Relaxed structures from a DFT study of cyclo[CH(O)CHCHCHCHCHCHCH] adsorbed on Cu(111)

They can include metastable forms and reference structures, such as a clean host or a free molecule. Learned potentials proposed many of the starting structures, and made any amorphous part.

A slab (C8Cu64H8O), relaxed in rev-vdW-DF2 with the first 32 atoms held:
81
Lattice="10.2041 0 0 -5.102 8.837 0 0 0 22.5" pbc="T T F"
Cu 1.276 0.736 6
Cu 3.826 0.736 6
Cu 6.378 0.736 6
Cu 8.929 0.736 6
Cu 0 2.946 6
Cu 2.551 2.946 6
Cu 5.102 2.946 6
Cu 7.653 2.946 6
Cu -1.276 5.155 6
Cu 1.275 5.155 6
Cu 3.826 5.155 6
Cu 6.378 5.155 6
Cu -2.551 7.364 6
Cu 0 7.364 6
Cu 2.551 7.364 6
Cu 5.102 7.364 6
Cu 0 0 8.083
Cu 2.551 0 8.083
Cu 5.102 0 8.083
Cu 7.653 0 8.083
Cu -1.276 2.209 8.083
Cu 1.275 2.209 8.083
Cu 3.826 2.209 8.083
Cu 6.378 2.209 8.083
Cu -2.551 4.418 8.083
Cu 0 4.418 8.083
Cu 2.551 4.418 8.083
Cu 5.102 4.418 8.083
Cu -3.827 6.628 8.083
Cu -1.276 6.628 8.083
Cu 1.276 6.628 8.083
Cu 3.826 6.628 8.083
Cu 7.626 1.489 10.121
Cu 3.804 3.69 10.13
Cu 6.359 3.699 10.129
Cu -2.583 5.921 10.148
Cu 2.504 5.891 10.146
Cu 5.071 5.914 10.125
Cu -3.845 8.12 10.14
Cu 1.231 8.104 10.146
Cu 3.801 8.133 10.114
Cu -0.03 1.531 10.174
Cu 2.544 1.463 10.157
Cu 5.062 1.466 10.156
Cu -1.287 3.706 10.168
Cu 1.248 3.688 10.16
Cu -0.034 5.906 10.21
Cu -1.297 8.088 10.246
Cu 2.58 7.397 12.143
Cu 1.22 0.8 12.17
Cu 6.382 0.77 12.161
Cu 8.903 0.776 12.2
Cu 2.588 2.925 12.168
Cu 5.085 2.944 12.195
Cu 7.608 2.932 12.166
Cu 1.334 5.138 12.218
Cu 6.274 5.144 12.158
Cu -1.434 5.171 12.202
Cu 3.819 5.158 12.176
Cu 5.028 7.397 12.164
Cu 3.824 0.735 12.298
Cu 0.066 7.347 12.317
Cu -2.692 7.409 12.271
Cu -0.027 2.992 12.367
O 0.687 4.276 13.906
C -1.542 4.973 14.38
C -2.712 5.734 14.435
H 1.625 6.487 14.445
C 0.537 6.617 14.363
H -1.724 3.903 14.542
H 6.595 5.094 14.479
C -3.085 7.117 14.474
C 0.171 7.962 14.525
C -0.09 5.261 14.617
H -4.167 7.233 14.6
C -2.392 8.34 14.636
H 1.05 8.616 14.601
C -1.041 8.713 14.634
H 2.031 0.347 14.802
H 4.233 0.932 14.865
H 0.082 5.069 15.705

A slab (C8Cu64H8O), relaxed in rev-vdW-DF2 with the first 32 atoms held:
81
Lattice="10.2041 0 0 -5.102 8.837 0 0 0 22.5" pbc="T T F"
Cu 1.276 0.736 6
Cu 3.826 0.736 6
Cu 6.378 0.736 6
Cu 8.929 0.736 6
Cu 0 2.946 6
Cu 2.551 2.946 6
Cu 5.102 2.946 6
Cu 7.653 2.946 6
Cu -1.276 5.155 6
Cu 1.275 5.155 6
Cu 3.826 5.155 6
Cu 6.378 5.155 6
Cu -2.551 7.364 6
Cu 0 7.364 6
Cu 2.551 7.364 6
Cu 5.102 7.364 6
Cu 0 0 8.083
Cu 2.551 0 8.083
Cu 5.102 0 8.083
Cu 7.653 0 8.083
Cu -1.276 2.209 8.083
Cu 1.275 2.209 8.083
Cu 3.826 2.209 8.083
Cu 6.378 2.209 8.083
Cu -2.551 4.418 8.083
Cu 0 4.418 8.083
Cu 2.551 4.418 8.083
Cu 5.102 4.418 8.083
Cu -3.827 6.628 8.083
Cu -1.276 6.628 8.083
Cu 1.276 6.628 8.083
Cu 3.826 6.628 8.083
Cu -0.034 1.485 10.138
Cu 2.531 1.482 10.117
Cu -1.308 3.689 10.123
Cu 3.801 3.7 10.139
Cu 6.335 3.685 10.127
Cu -2.589 5.903 10.128
Cu 2.506 5.894 10.126
Cu 5.105 1.46 10.175
Cu 7.619 1.459 10.193
Cu 1.253 3.721 10.158
Cu -0.031 5.906 10.157
Cu 5.058 5.933 10.167
Cu -3.875 8.107 10.159
Cu -1.282 8.099 10.162
Cu 1.253 8.106 10.2
Cu 3.818 8.141 10.188
Cu -0.035 2.992 12.136
Cu 2.614 7.329 12.133
Cu 1.275 0.774 12.161
Cu 3.773 0.751 12.19
Cu 2.513 2.945 12.186
Cu 5.049 2.955 12.191
Cu 7.58 2.98 12.162
Cu -1.393 5.134 12.162
Cu 3.764 5.137 12.181
Cu 6.322 5.151 12.187
Cu -2.597 7.363 12.177
Cu 8.931 0.83 12.286
Cu 1.179 5.136 12.266
Cu -0.108 7.355 12.261
Cu 6.34 0.694 12.361
Cu 5.124 7.383 12.356
O 0.608 6.328 13.857
C 2.983 6.501 14.117
H 2.85 5.409 14.232
C 9.679 0.587 14.529
C 8.445 1.261 14.462
C 4.318 6.846 14.513
C 1.619 7.065 14.541
C 1.247 8.527 14.492
C 7.055 0.88 14.557
H 0.312 1.286 14.642
H 8.566 2.346 14.562
C 4.999 8.065 14.629
H 4.946 5.978 14.741
H 0.183 8.627 14.734
H 6.421 1.751 14.762
H -4.155 7.965 14.92
H 1.538 6.804 15.626

A slab (C8Cu64H8O), relaxed in rev-vdW-DF2 with the first 32 atoms held:
81
Lattice="10.2041 0 0 -5.102 8.837 0 0 0 22.5" pbc="T T F"
Cu 1.276 0.736 6
Cu 3.826 0.736 6
Cu 6.378 0.736 6
Cu 8.929 0.736 6
Cu 0 2.946 6
Cu 2.551 2.946 6
Cu 5.102 2.946 6
Cu 7.653 2.946 6
Cu -1.276 5.155 6
Cu 1.275 5.155 6
Cu 3.826 5.155 6
Cu 6.378 5.155 6
Cu -2.551 7.364 6
Cu 0 7.364 6
Cu 2.551 7.364 6
Cu 5.102 7.364 6
Cu 0 0 8.083
Cu 2.551 0 8.083
Cu 5.102 0 8.083
Cu 7.653 0 8.083
Cu -1.276 2.209 8.083
Cu 1.275 2.209 8.083
Cu 3.826 2.209 8.083
Cu 6.378 2.209 8.083
Cu -2.551 4.418 8.083
Cu 0 4.418 8.083
Cu 2.551 4.418 8.083
Cu 5.102 4.418 8.083
Cu -3.827 6.628 8.083
Cu -1.276 6.628 8.083
Cu 1.276 6.628 8.083
Cu 3.826 6.628 8.083
Cu -0.024 1.488 10.148
Cu 7.62 1.488 10.121
Cu -1.304 3.703 10.145
Cu 1.242 3.696 10.137
Cu 3.799 3.696 10.132
Cu -2.577 5.9 10.143
Cu 2.521 5.908 10.131
Cu -3.861 8.121 10.144
Cu 2.537 1.47 10.183
Cu 5.06 1.479 10.151
Cu 6.35 3.714 10.16
Cu -0.037 5.93 10.173
Cu 5.089 5.917 10.168
Cu -1.29 8.132 10.208
Cu 1.228 8.112 10.151
Cu 3.807 8.113 10.158
Cu -2.56 7.406 12.122
Cu 1.217 0.793 12.217
Cu 6.366 0.774 12.16
Cu 8.871 0.78 12.206
Cu 7.626 2.943 12.2
Cu -0.04 2.966 12.212
Cu 2.503 2.991 12.193
Cu 5.058 2.972 12.167
Cu -1.293 5.136 12.211
Cu 1.251 5.157 12.195
Cu 3.762 5.16 12.177
Cu 2.51 7.379 12.176
Cu 4.971 7.442 12.247
Cu 3.783 0.804 12.339
Cu 6.341 5.072 12.252
Cu -0.005 7.345 12.334
O -3.828 6.681 13.476
H 5.75 0.488 14.428
C 3.689 0.808 14.538
C -0.093 7.367 14.513
C -0.304 8.773 14.458
H 3.997 1.851 14.666
H 0.968 7.129 14.653
C 2.297 0.611 14.916
C -0.94 6.263 14.93
C -3.486 6.906 14.906
H 1.803 1.577 15.084
H -0.338 5.365 15.116
C -3.62 8.383 15.136
C -2.266 6.08 15.171
H -4.641 8.652 15.423
H -2.528 5.067 15.49
H 5.895 6.434 15.469

A slab (C8Cu64H8O), relaxed in rev-vdW-DF2 with the first 32 atoms held:
81
Lattice="10.2041 0 0 -5.102 8.837 0 0 0 22.5" pbc="T T F"
Cu 1.276 0.736 6
Cu 3.826 0.736 6
Cu 6.378 0.736 6
Cu 8.929 0.736 6
Cu 0 2.946 6
Cu 2.551 2.946 6
Cu 5.102 2.946 6
Cu 7.653 2.946 6
Cu -1.276 5.155 6
Cu 1.275 5.155 6
Cu 3.826 5.155 6
Cu 6.378 5.155 6
Cu -2.551 7.364 6
Cu 0 7.364 6
Cu 2.551 7.364 6
Cu 5.102 7.364 6
Cu 0 0 8.083
Cu 2.551 0 8.083
Cu 5.102 0 8.083
Cu 7.653 0 8.083
Cu -1.276 2.209 8.083
Cu 1.275 2.209 8.083
Cu 3.826 2.209 8.083
Cu 6.378 2.209 8.083
Cu -2.551 4.418 8.083
Cu 0 4.418 8.083
Cu 2.551 4.418 8.083
Cu 5.102 4.418 8.083
Cu -3.827 6.628 8.083
Cu -1.276 6.628 8.083
Cu 1.276 6.628 8.083
Cu 3.826 6.628 8.083
Cu -0.02 1.486 10.133
Cu 7.628 1.495 10.119
Cu 1.241 3.684 10.127
Cu 3.803 3.688 10.129
Cu 2.517 5.899 10.122
Cu -3.864 8.105 10.128
Cu 1.246 8.108 10.139
Cu 2.543 1.463 10.166
Cu 5.06 1.471 10.158
Cu -1.306 3.732 10.173
Cu 6.348 3.718 10.161
Cu -2.579 5.912 10.204
Cu -0.054 5.912 10.191
Cu 5.076 5.904 10.157
Cu -1.271 8.119 10.187
Cu 3.831 8.107 10.155
Cu 2.552 7.371 12.136
Cu -2.58 7.492 12.142
Cu 1.201 0.762 12.178
Cu 6.373 0.773 12.164
Cu 8.879 0.759 12.191
Cu -0.05 2.95 12.19
Cu 5.047 2.949 12.176
Cu 7.608 2.947 12.184
Cu 2.491 2.954 12.189
Cu 1.241 5.133 12.162
Cu 3.724 5.117 12.164
Cu 3.816 0.79 12.346
Cu 6.278 5.114 12.259
Cu 0.063 7.367 12.288
Cu 5.019 7.354 12.274
Cu -1.359 5.188 12.364
O 5.764 6.251 13.853
C -3.049 8.18 14.131
H -4.054 8.635 14.223
C 0.19 6.639 14.441
C -2.235 5.648 14.51
C -0.851 5.641 14.544
H 1.182 6.176 14.522
C 3.027 0.307 14.558
C -3.288 6.724 14.552
C 0.259 8.04 14.558
C 4.416 0.26 14.696
H -0.427 4.649 14.743
H 1.292 8.389 14.672
H 2.601 1.292 14.784
H -2.696 4.684 14.754
H 4.873 1.209 14.993
H -3.566 6.786 15.635

A slab (C8Cu64H8O), relaxed in rev-vdW-DF2 with the first 32 atoms held:
81
Lattice="10.2041 0 0 -5.102 8.837 0 0 0 22.5" pbc="T T F"
Cu 1.276 0.736 6
Cu 3.826 0.736 6
Cu 6.378 0.736 6
Cu 8.929 0.736 6
Cu 0 2.946 6
Cu 2.551 2.946 6
Cu 5.102 2.946 6
Cu 7.653 2.946 6
Cu -1.276 5.155 6
Cu 1.275 5.155 6
Cu 3.826 5.155 6
Cu 6.378 5.155 6
Cu -2.551 7.364 6
Cu 0 7.364 6
Cu 2.551 7.364 6
Cu 5.102 7.364 6
Cu 0 0 8.083
Cu 2.551 0 8.083
Cu 5.102 0 8.083
Cu 7.653 0 8.083
Cu -1.276 2.209 8.083
Cu 1.275 2.209 8.083
Cu 3.826 2.209 8.083
Cu 6.378 2.209 8.083
Cu -2.551 4.418 8.083
Cu 0 4.418 8.083
Cu 2.551 4.418 8.083
Cu 5.102 4.418 8.083
Cu -3.827 6.628 8.083
Cu -1.276 6.628 8.083
Cu 1.276 6.628 8.083
Cu 3.826 6.628 8.083
Cu -0.036 1.493 10.134
Cu 2.536 1.49 10.135
Cu 1.255 3.703 10.12
Cu 2.522 5.915 10.12
Cu 5.097 5.897 10.148
Cu -3.849 8.114 10.127
Cu -1.295 8.12 10.134
Cu 1.242 8.127 10.146
Cu 3.789 8.121 10.133
Cu 5.098 1.503 10.204
Cu 7.603 1.484 10.166
Cu -1.312 3.708 10.156
Cu 3.836 3.683 10.158
Cu -2.588 5.886 10.192
Cu -0.047 5.902 10.156
Cu 6.359 3.696 10.258
Cu 3.758 5.197 12.144
Cu 8.919 0.731 12.184
Cu 1.249 0.766 12.2
Cu 3.771 0.762 12.197
Cu 7.715 2.903 12.235
Cu 0.031 2.974 12.153
Cu 2.507 2.964 12.17
Cu 1.251 5.181 12.178
Cu -2.583 7.441 12.174
Cu -0.058 7.364 12.177
Cu 2.521 7.357 12.19
Cu 5.061 7.429 12.161
Cu 6.327 0.669 12.271
Cu -1.3 5.199 12.285
Cu 6.311 5.261 12.308
Cu 5.053 2.974 12.35
O 6.405 0.476 14.183
H 8.627 1.374 14.346
C 7.969 2.257 14.275
C 5.338 2.566 14.516
H -0.409 3.265 14.506
C -1.496 3.446 14.46
C 5.043 3.921 14.503
C 5.794 5.157 14.473
H 3.968 4.126 14.603
C -1.813 4.821 14.577
C -3.05 5.514 14.582
H 5.133 6.02 14.61
C 6.596 1.764 14.717
H 4.473 1.923 14.722
H -2.92 6.592 14.736
H -0.954 5.456 14.82
H 6.685 1.661 15.831
